Relaxed structures: F-43m InP(100) on Pnma CaH2(001)

6 cells of InP(100) on 5 of CaH2(001), with [010] along [100]; the film is strained by +0.3% and +0.0% in the plane and −0.1% along its normal. The learned potential PET-MAD placed the film on the substrate, for up to three pairs of terminations. DFT then relaxed up to 6 Å on each side of the interface, with the rest of the substrate held and the rest of the film rigid, and the same atoms of each slab alone.

The interface (60 Ca, 120 H, 48 In and 48 P atoms), relaxed in r2SCAN+rVV10:
276
Lattice="0 5.8846 0 -17.7142 0 0 0 0 56" pbc="T T F"
H -15.06 3.159 6.965
H -11.517 3.159 6.965
H -7.974 3.159 6.965
H -4.432 3.159 6.965
H -0.889 3.159 6.965
H -16.832 0.756 7.424
H -13.289 0.756 7.424
H -9.746 0.756 7.424
H -6.203 0.756 7.424
H -2.66 0.756 7.424
Ca -16.828 4.405 7.452
Ca -13.285 4.405 7.452
Ca -9.742 4.405 7.452
Ca -6.199 4.405 7.452
Ca -2.656 4.405 7.452
H -15.057 5.096 8.584
H -11.514 5.096 8.584
H -7.971 5.096 8.584
H -4.429 5.096 8.584
H -0.886 5.096 8.584
Ca -15.059 1.442 8.693
Ca -11.516 1.442 8.693
Ca -7.973 1.442 8.693
Ca -4.43 1.442 8.693
Ca -0.887 1.442 8.693
H -16.831 3.072 9.292
H -13.288 3.072 9.292
H -9.745 3.072 9.292
H -6.203 3.072 9.292
H -2.66 3.072 9.292
H -16.827 0.136 10.204
H -13.284 0.136 10.204
H -9.742 0.136 10.204
H -6.199 0.136 10.204
H -2.656 0.136 10.204
Ca -15.057 4.358 10.66
Ca -11.514 4.358 10.66
Ca -7.972 4.358 10.66
Ca -4.429 4.358 10.66
Ca -0.886 4.358 10.66
H -15.057 2.085 10.9
H -11.514 2.085 10.9
H -7.971 2.085 10.9
H -4.428 2.085 10.9
H -0.886 2.085 10.9
H -16.828 3.787 11.855
H -13.286 3.787 11.855
H -9.743 3.787 11.855
H -6.2 3.787 11.855
H -2.657 3.787 11.855
Ca -16.828 1.533 12.127
Ca -13.286 1.533 12.127
Ca -9.743 1.533 12.127
Ca -6.2 1.533 12.127
Ca -2.657 1.533 12.127
H -15.057 5.726 12.556
H -11.514 5.726 12.556
H -7.971 5.726 12.556
H -4.428 5.726 12.556
H -0.886 5.726 12.556
H -15.057 2.784 13.561
H -11.514 2.784 13.561
H -7.971 2.784 13.561
H -4.428 2.784 13.561
H -0.886 2.784 13.561
Ca -16.828 4.475 13.99
Ca -13.286 4.475 13.99
Ca -9.743 4.475 13.99
Ca -6.2 4.475 13.99
Ca -2.657 4.475 13.99
H -16.828 0.845 14.262
H -13.286 0.845 14.262
H -9.743 0.845 14.262
H -6.2 0.845 14.262
H -2.657 0.845 14.262
H -15.057 5.04 15.236
H -11.514 5.04 15.236
H -7.971 5.04 15.236
H -4.428 5.04 15.236
H -0.886 5.04 15.236
Ca -15.057 1.41 15.509
Ca -11.514 1.41 15.509
Ca -7.971 1.41 15.509
Ca -4.428 1.41 15.509
Ca -0.886 1.41 15.509
H -16.828 3.101 15.938
H -13.286 3.101 15.938
H -9.743 3.101 15.938
H -6.2 3.101 15.938
H -2.657 3.101 15.938
H -16.828 0.158 16.942
H -13.286 0.158 16.942
H -9.743 0.158 16.942
H -6.2 0.158 16.942
H -2.657 0.158 16.942
Ca -15.057 4.352 17.372
Ca -11.514 4.352 17.372
Ca -7.971 4.352 17.372
Ca -4.428 4.352 17.372
Ca -0.886 4.352 17.372
H -15.057 2.097 17.644
H -11.514 2.097 17.644
H -7.971 2.097 17.644
H -4.428 2.097 17.644
H -0.886 2.097 17.644
H -16.828 3.787 18.618
H -13.286 3.787 18.618
H -9.743 3.787 18.618
H -6.2 3.787 18.618
H -2.657 3.787 18.618
Ca -16.828 1.533 18.89
Ca -13.286 1.533 18.89
Ca -9.743 1.533 18.89
Ca -6.2 1.533 18.89
Ca -2.657 1.533 18.89
H -15.057 5.726 19.319
H -11.514 5.726 19.319
H -7.971 5.726 19.319
H -4.428 5.726 19.319
H -0.886 5.726 19.319
H -15.057 2.784 20.324
H -11.514 2.784 20.324
H -7.971 2.784 20.324
H -4.428 2.784 20.324
H -0.886 2.784 20.324
Ca -16.828 4.475 20.753
Ca -13.286 4.475 20.753
Ca -9.743 4.475 20.753
Ca -6.2 4.475 20.753
Ca -2.657 4.475 20.753
H -16.832 0.845 21.019
H -13.272 0.846 21.014
H -2.651 0.843 20.995
H -9.737 0.866 21.04
H -6.208 0.85 21.067
H -15.059 5.012 21.94
H -11.501 5.049 21.947
H -7.948 5.037 22.005
H -4.464 5.041 21.956
H -0.881 5.025 21.962
Ca -15.053 1.365 22.268
Ca -11.529 1.386 22.313
Ca -7.975 1.415 22.31
Ca -4.396 1.385 22.252
Ca -0.878 1.393 22.258
H -2.705 3.059 22.627
H -16.787 3.11 22.705
H -13.308 3.088 22.65
H -9.683 3.136 22.758
H -6.224 3.124 22.764
H -2.703 0.17 23.491
H -16.736 0.088 23.636
H -13.409 0.142 23.557
H -9.553 0.226 23.61
Ca -15.019 4.275 24.045
Ca -11.628 4.347 24.021
Ca -4.38 4.274 24.017
H -6.289 5.873 23.95
Ca -8.039 4.364 24.127
Ca -0.878 4.356 24.084
H -4.521 2.002 24.448
H -11.512 2.241 24.388
H -0.778 2.191 24.374
H -15.08 2.045 24.464
H -7.93 2.163 24.579
H -11.482 0.209 25.137
H -2.662 3.675 25.113
H -13.283 3.739 25.282
H -0.914 0.096 25.446
H -9.944 3.822 25.44
Ca -2.561 1.503 25.531
Ca -16.864 1.362 25.639
Ca -9.856 1.507 25.607
Ca -13.224 1.432 25.67
H -16.761 3.757 25.655
H -4.072 5.7 25.785
Ca -6.25 1.401 25.895
H -5.585 3.661 25.976
H -15.067 5.704 25.963
H -8.379 5.669 26.128
In -9.634 4.583 27.227
In -15.918 4.525 27.279
In -4.345 4.468 27.266
P -11.472 0.211 28.006
P -8.249 2.711 28.06
P -14.344 2.788 28.082
P -2.6 2.876 28.092
P -17.547 0.26 28.217
P -5.806 0.223 28.392
In -12.9 4.442 29.515
In -9.959 1.51 29.638
In -1.173 4.442 29.597
In -15.884 1.505 29.716
In -4.06 1.514 29.716
In -7.07 4.372 29.72
P -8.537 0.014 31.135
P -2.598 0.009 31.136
P -17.395 3.003 31.116
P -11.458 2.993 31.073
P -14.368 5.874 31.092
P -5.553 2.968 31.168
In -12.943 1.5 32.59
In -7.038 1.5 32.59
In -1.133 1.5 32.59
In -15.895 4.443 32.59
In -9.99 4.443 32.59
In -4.086 4.443 32.59
P -17.371 0.029 34.059
P -11.467 0.029 34.059
P -5.562 0.029 34.059
P -14.419 2.971 34.059
P -8.514 2.971 34.059
P -2.609 2.971 34.059
In -15.895 1.5 35.529
In -9.99 1.5 35.529
In -4.086 1.5 35.529
In -12.943 4.443 35.529
In -7.038 4.443 35.529
In -1.133 4.443 35.529
P -14.419 0.029 36.998
P -8.514 0.029 36.998
P -2.609 0.029 36.998
P -17.371 2.971 36.998
P -11.467 2.971 36.998
P -5.562 2.971 36.998
In -12.943 1.5 38.468
In -7.038 1.5 38.468
In -1.133 1.5 38.468
In -15.895 4.443 38.468
In -9.99 4.443 38.468
In -4.086 4.443 38.468
P -17.371 0.029 39.938
P -11.467 0.029 39.938
P -5.562 0.029 39.938
P -14.419 2.971 39.938
P -8.514 2.971 39.938
P -2.609 2.971 39.938
In -15.895 1.5 41.407
In -9.99 1.5 41.407
In -4.086 1.5 41.407
In -12.943 4.443 41.407
In -7.038 4.443 41.407
In -1.133 4.443 41.407
P -14.419 0.029 42.877
P -8.514 0.029 42.877
P -2.609 0.029 42.877
P -17.371 2.971 42.877
P -11.467 2.971 42.877
P -5.562 2.971 42.877
In -12.943 1.5 44.346
In -7.038 1.5 44.346
In -1.133 1.5 44.346
In -15.895 4.443 44.346
In -9.99 4.443 44.346
In -4.086 4.443 44.346
P -17.376 0.034 45.807
P -11.472 0.034 45.807
P -5.567 0.034 45.807
P -14.413 2.965 45.808
P -8.509 2.965 45.808
P -2.604 2.965 45.808
In -15.898 1.502 47.293
In -9.993 1.502 47.293
In -4.088 1.502 47.293
In -12.948 4.449 47.291
In -7.043 4.449 47.291
In -1.139 4.449 47.291
P -17.159 3.191 48.842
P -11.254 3.191 48.842
P -5.35 3.191 48.842
P -14.63 5.708 48.845
P -8.726 5.708 48.845
P -2.821 5.708 48.845
In -12.937 1.503 49.05
In -7.032 1.503 49.05
In -1.128 1.503 49.05

The strained slab of F-43m InP(100) alone (48 In and 48 P atoms), relaxed in r2SCAN+rVV10:
96
Lattice="0 5.8846 0 -17.7142 0 0 0 0 34.56" pbc="T T F"
In -15.887 4.436 6.633
In -9.984 4.435 6.635
In -4.077 4.437 6.636
P -17.568 0.231 6.887
P -11.666 0.229 6.889
P -5.759 0.23 6.89
P -14.207 2.757 6.886
P -8.303 2.757 6.889
P -2.396 2.758 6.89
In -15.887 1.494 8.449
In -12.937 4.435 8.447
In -7.031 4.436 8.447
In -1.124 4.438 8.447
In -9.984 1.493 8.451
In -4.077 1.495 8.451
P -14.414 0.019 9.934
P -8.509 0.019 9.934
P -2.604 0.019 9.934
P -17.362 2.967 9.933
P -11.458 2.968 9.934
P -5.553 2.968 9.934
In -12.936 1.493 11.4
In -7.031 1.493 11.4
In -1.126 1.493 11.4
In -15.888 4.436 11.4
In -9.983 4.436 11.4
In -4.079 4.436 11.4
P -17.364 0.022 12.87
P -11.46 0.022 12.87
P -5.555 0.022 12.87
P -14.412 2.965 12.87
P -8.507 2.965 12.87
P -2.603 2.965 12.87
In -15.888 1.493 14.339
In -9.983 1.493 14.339
In -4.079 1.493 14.339
In -12.936 4.436 14.339
In -7.031 4.436 14.339
In -1.126 4.436 14.339
P -14.412 0.022 15.809
P -8.507 0.022 15.809
P -2.603 0.022 15.809
P -17.364 2.965 15.809
P -11.46 2.965 15.809
P -5.555 2.965 15.809
In -12.936 1.493 17.278
In -7.031 1.493 17.278
In -1.126 1.493 17.278
In -15.888 4.436 17.278
In -9.983 4.436 17.278
In -4.079 4.436 17.278
P -17.364 0.022 18.748
P -11.46 0.022 18.748
P -5.555 0.022 18.748
P -14.412 2.965 18.748
P -8.507 2.965 18.748
P -2.603 2.965 18.748
In -15.888 1.493 20.217
In -9.983 1.493 20.217
In -4.079 1.493 20.217
In -12.936 4.436 20.217
In -7.031 4.436 20.217
In -1.126 4.436 20.217
P -14.412 0.022 21.687
P -8.507 0.022 21.687
P -2.603 0.022 21.687
P -17.364 2.965 21.687
P -11.46 2.965 21.687
P -5.555 2.965 21.687
In -12.936 1.493 23.156
In -7.031 1.493 23.156
In -1.126 1.493 23.156
In -15.888 4.436 23.156
In -9.983 4.436 23.156
In -4.079 4.436 23.156
P -17.369 0.027 24.617
P -11.465 0.027 24.617
P -5.56 0.027 24.617
P -14.406 2.958 24.618
P -8.502 2.958 24.618
P -2.597 2.958 24.618
In -15.891 1.495 26.103
In -9.986 1.495 26.103
In -4.082 1.495 26.103
In -12.941 4.442 26.101
In -7.037 4.442 26.101
In -1.132 4.442 26.101
P -17.152 3.184 27.652
P -11.248 3.184 27.652
P -5.343 3.184 27.652
P -14.623 5.701 27.655
P -8.719 5.701 27.655
P -2.814 5.701 27.655
In -12.93 1.496 27.861
In -7.025 1.496 27.861
In -1.121 1.496 27.861

The interface (60 Ca, 120 H, 48 In and 48 P atoms), relaxed in r2SCAN+rVV10:
276
Lattice="0 5.8846 0 -17.7142 0 0 0 0 57.6" pbc="T T F"
H -15.06 3.159 6.918
H -11.517 3.159 6.918
H -7.974 3.159 6.918
H -4.432 3.159 6.918
H -0.889 3.159 6.918
H -16.832 0.756 7.377
H -13.289 0.756 7.377
H -9.746 0.756 7.377
H -6.203 0.756 7.377
H -2.66 0.756 7.377
Ca -16.828 4.405 7.405
Ca -13.285 4.405 7.405
Ca -9.742 4.405 7.405
Ca -6.199 4.405 7.405
Ca -2.656 4.405 7.405
H -15.057 5.096 8.537
H -11.514 5.096 8.537
H -7.971 5.096 8.537
H -4.429 5.096 8.537
H -0.886 5.096 8.537
Ca -15.059 1.442 8.646
Ca -11.516 1.442 8.646
Ca -7.973 1.442 8.646
Ca -4.43 1.442 8.646
Ca -0.887 1.442 8.646
H -16.831 3.072 9.245
H -13.288 3.072 9.245
H -9.745 3.072 9.245
H -6.203 3.072 9.245
H -2.66 3.072 9.245
H -16.827 0.136 10.157
H -13.284 0.136 10.157
H -9.742 0.136 10.157
H -6.199 0.136 10.157
H -2.656 0.136 10.157
Ca -15.057 4.358 10.613
Ca -11.514 4.358 10.613
Ca -7.972 4.358 10.613
Ca -4.429 4.358 10.613
Ca -0.886 4.358 10.613
H -15.057 2.085 10.854
H -11.514 2.085 10.854
H -7.971 2.085 10.854
H -4.428 2.085 10.854
H -0.886 2.085 10.854
H -16.828 3.787 11.808
H -13.286 3.787 11.808
H -9.743 3.787 11.808
H -6.2 3.787 11.808
H -2.657 3.787 11.808
Ca -16.828 1.533 12.08
Ca -13.286 1.533 12.08
Ca -9.743 1.533 12.08
Ca -6.2 1.533 12.08
Ca -2.657 1.533 12.08
H -15.057 5.726 12.509
H -11.514 5.726 12.509
H -7.971 5.726 12.509
H -4.428 5.726 12.509
H -0.886 5.726 12.509
H -15.057 2.784 13.514
H -11.514 2.784 13.514
H -7.971 2.784 13.514
H -4.428 2.784 13.514
H -0.886 2.784 13.514
Ca -16.828 4.475 13.943
Ca -13.286 4.475 13.943
Ca -9.743 4.475 13.943
Ca -6.2 4.475 13.943
Ca -2.657 4.475 13.943
H -16.828 0.845 14.215
H -13.286 0.845 14.215
H -9.743 0.845 14.215
H -6.2 0.845 14.215
H -2.657 0.845 14.215
H -15.057 5.04 15.189
H -11.514 5.04 15.189
H -7.971 5.04 15.189
H -4.428 5.04 15.189
H -0.886 5.04 15.189
Ca -15.057 1.41 15.462
Ca -11.514 1.41 15.462
Ca -7.971 1.41 15.462
Ca -4.428 1.41 15.462
Ca -0.886 1.41 15.462
H -16.828 3.101 15.891
H -13.286 3.101 15.891
H -9.743 3.101 15.891
H -6.2 3.101 15.891
H -2.657 3.101 15.891
H -16.828 0.158 16.895
H -13.286 0.158 16.895
H -9.743 0.158 16.895
H -6.2 0.158 16.895
H -2.657 0.158 16.895
Ca -15.057 4.352 17.325
Ca -11.514 4.352 17.325
Ca -7.971 4.352 17.325
Ca -4.428 4.352 17.325
Ca -0.886 4.352 17.325
H -15.057 2.097 17.597
H -11.514 2.097 17.597
H -7.971 2.097 17.597
H -4.428 2.097 17.597
H -0.886 2.097 17.597
H -16.828 3.787 18.571
H -13.286 3.787 18.571
H -9.743 3.787 18.571
H -6.2 3.787 18.571
H -2.657 3.787 18.571
Ca -16.828 1.533 18.843
Ca -13.286 1.533 18.843
Ca -9.743 1.533 18.843
Ca -6.2 1.533 18.843
Ca -2.657 1.533 18.843
H -15.057 5.726 19.272
H -11.514 5.726 19.272
H -7.971 5.726 19.272
H -4.428 5.726 19.272
H -0.886 5.726 19.272
H -15.057 2.784 20.277
H -11.514 2.784 20.277
H -7.971 2.784 20.277
H -4.428 2.784 20.277
H -0.886 2.784 20.277
Ca -16.828 4.475 20.706
Ca -13.286 4.475 20.706
Ca -9.743 4.475 20.706
Ca -6.2 4.475 20.706
Ca -2.657 4.475 20.706
H -16.826 0.829 20.933
H -6.209 0.839 20.987
H -2.672 0.838 20.953
H -13.255 0.855 20.962
H -9.748 0.852 21.003
H -15.041 5.025 21.915
H -7.972 5.038 21.947
H -0.898 5.026 21.935
H -4.46 5.018 21.976
H -11.496 5.056 21.967
Ca -15.058 1.393 22.163
Ca -11.514 1.448 22.239
Ca -7.976 1.38 22.239
Ca -4.42 1.401 22.209
Ca -0.878 1.419 22.152
H -16.777 3.041 22.561
H -2.723 3.071 22.636
H -6.28 3.04 22.675
H -13.244 3.088 22.679
H -9.677 3.126 22.67
H -16.794 0.181 23.498
H -13.291 0.236 23.546
H -2.723 0.205 23.574
H -6.274 0.154 23.724
H -9.677 0.078 23.759
Ca -7.977 4.269 24.03
Ca -15.079 4.347 24.061
Ca -0.89 4.433 24.117
Ca -11.567 4.454 24.122
H -0.888 2.187 24.205
Ca -4.412 4.349 24.151
H -15.044 2.091 24.299
H -4.431 2.085 24.379
H -11.351 2.277 24.423
H -8.094 2.032 24.471
H -16.845 3.709 25.088
H -6.275 3.801 25.229
H -13.286 3.81 25.292
H -2.621 3.759 25.286
Ca -16.873 1.543 25.363
Ca -13.275 1.613 25.444
Ca -2.555 1.598 25.435
H -11.66 0.21 25.589
Ca -6.184 1.607 25.571
Ca -9.821 1.343 25.739
H -0.876 0.176 25.752
H -10.685 5.059 26.445
P -9.572 4.192 26.806
H -7.838 0.953 26.915
P -15.179 5.44 26.854
P -4.045 5.46 26.951
H -16.282 0.329 27.359
H -5 0.444 27.592
In -5.248 3.229 28.087
In -17.074 3.264 28.057
In -11.457 2.878 28.346
In -8.29 0.007 28.475
In -13.698 0.655 28.629
In -2.331 0.279 28.697
P -9.516 1.844 29.777
P -15.39 2.1 29.842
P -6.471 4.798 29.81
P -0.508 4.881 29.797
P -3.577 2.111 29.865
P -12.324 4.808 29.851
In -10.923 0.437 31.347
In -16.775 0.53 31.293
In -5.028 0.496 31.288
In -13.882 3.446 31.339
In -8.004 3.362 31.283
In -2.013 3.45 31.34
P -12.399 1.944 32.785
P -6.495 1.944 32.785
P -0.59 1.944 32.785
P -15.352 4.887 32.785
P -9.447 4.887 32.785
P -3.542 4.887 32.785
In -13.876 0.473 34.255
In -7.971 0.473 34.255
In -2.066 0.473 34.255
In -16.828 3.415 34.255
In -10.923 3.415 34.255
In -5.019 3.415 34.255
P -15.352 1.944 35.724
P -9.447 1.944 35.724
P -3.542 1.944 35.724
P -12.399 4.887 35.724
P -6.495 4.887 35.724
P -0.59 4.887 35.724
In -16.828 0.473 37.194
In -10.923 0.473 37.194
In -5.019 0.473 37.194
In -13.876 3.415 37.194
In -7.971 3.415 37.194
In -2.066 3.415 37.194
P -12.399 1.944 38.663
P -6.495 1.944 38.663
P -0.59 1.944 38.663
P -15.352 4.887 38.663
P -9.447 4.887 38.663
P -3.542 4.887 38.663
In -13.876 0.473 40.133
In -7.971 0.473 40.133
In -2.066 0.473 40.133
In -16.828 3.415 40.133
In -10.923 3.415 40.133
In -5.019 3.415 40.133
P -15.352 1.944 41.602
P -9.447 1.944 41.602
P -3.542 1.944 41.602
P -12.399 4.887 41.602
P -6.495 4.887 41.602
P -0.59 4.887 41.602
In -16.828 0.473 43.072
In -10.923 0.473 43.072
In -5.019 0.473 43.072
In -13.876 3.415 43.072
In -7.971 3.415 43.072
In -2.066 3.415 43.072
P -12.399 1.944 44.541
P -6.495 1.944 44.541
P -0.59 1.944 44.541
P -15.352 4.887 44.541
P -9.447 4.887 44.541
P -3.542 4.887 44.541
In -13.894 0.46 46.01
In -7.99 0.46 46.01
In -2.085 0.46 46.01
In -16.815 3.436 46.006
In -10.91 3.436 46.006
In -5.005 3.436 46.006
P -15.352 1.953 47.503
P -9.447 1.953 47.503
P -3.542 1.953 47.503
P -12.391 4.895 47.502
P -6.487 4.895 47.502
P -0.582 4.895 47.502
In -17.159 0.823 48.905
In -11.254 0.823 48.905
In -5.349 0.823 48.905
In -13.531 3.088 48.9
In -7.626 3.088 48.9
In -1.722 3.088 48.9
P -12.438 1.913 50.727
P -6.534 1.913 50.727
P -0.629 1.913 50.727

The strained slab of F-43m InP(100) alone (48 In and 48 P atoms), relaxed in r2SCAN+rVV10:
96
Lattice="0 5.8846 0 -17.7142 0 0 0 0 38.4" pbc="T T F"
P -3.653 4.942 7.146
P -14.455 4.706 7.38
In -12.448 3.236 8.45
P -9.769 3.23 8.362
In -2.404 0.094 8.949
In -13.623 0.702 8.93
In -4.653 3.674 8.95
In -16.115 3.923 9.053
In -8.756 5.435 9.298
P -9.441 1.926 10.143
P -0.494 4.889 10.261
P -15.395 1.921 10.41
P -3.525 1.901 10.391
P -6.519 4.776 10.358
P -12.479 4.896 10.492
In -10.995 0.492 11.836
In -5.083 0.451 11.843
In -2.012 3.419 11.822
In -16.856 0.483 11.865
In -7.989 3.314 11.853
In -13.918 3.401 11.893
P -12.424 1.93 13.327
P -6.519 1.93 13.327
P -0.614 1.93 13.327
P -15.376 4.873 13.327
P -9.471 4.873 13.327
P -3.567 4.873 13.327
In -13.9 0.459 14.796
In -7.995 0.459 14.796
In -2.09 0.459 14.796
In -16.852 3.402 14.796
In -10.947 3.402 14.796
In -5.043 3.402 14.796
P -15.376 1.93 16.266
P -9.471 1.93 16.266
P -3.567 1.93 16.266
P -12.424 4.873 16.266
P -6.519 4.873 16.266
P -0.614 4.873 16.266
In -16.852 0.459 17.735
In -10.947 0.459 17.735
In -5.043 0.459 17.735
In -13.9 3.402 17.735
In -7.995 3.402 17.735
In -2.09 3.402 17.735
P -12.424 1.93 19.205
P -6.519 1.93 19.205
P -0.614 1.93 19.205
P -15.376 4.873 19.205
P -9.471 4.873 19.205
P -3.567 4.873 19.205
In -13.9 0.459 20.674
In -7.995 0.459 20.674
In -2.09 0.459 20.674
In -16.852 3.402 20.674
In -10.947 3.402 20.674
In -5.043 3.402 20.674
P -15.376 1.93 22.144
P -9.471 1.93 22.144
P -3.567 1.93 22.144
P -12.424 4.873 22.144
P -6.519 4.873 22.144
P -0.614 4.873 22.144
In -16.852 0.459 23.613
In -10.947 0.459 23.613
In -5.043 0.459 23.613
In -13.9 3.402 23.613
In -7.995 3.402 23.613
In -2.09 3.402 23.613
P -12.424 1.93 25.083
P -6.519 1.93 25.083
P -0.614 1.93 25.083
P -15.376 4.873 25.083
P -9.471 4.873 25.083
P -3.567 4.873 25.083
In -16.839 3.422 26.548
In -10.934 3.422 26.548
In -5.029 3.422 26.548
In -13.919 0.446 26.552
In -8.014 0.446 26.552
In -2.109 0.446 26.552
P -15.376 1.939 28.045
P -9.471 1.939 28.045
P -3.567 1.939 28.045
P -12.415 4.881 28.043
P -6.511 4.881 28.043
P -0.606 4.881 28.043
In -17.183 0.809 29.447
In -11.278 0.809 29.447
In -5.373 0.809 29.447
In -13.555 3.074 29.442
In -7.65 3.074 29.442
In -1.746 3.074 29.442
P -12.462 1.899 31.269
P -6.558 1.899 31.269
P -0.653 1.899 31.269
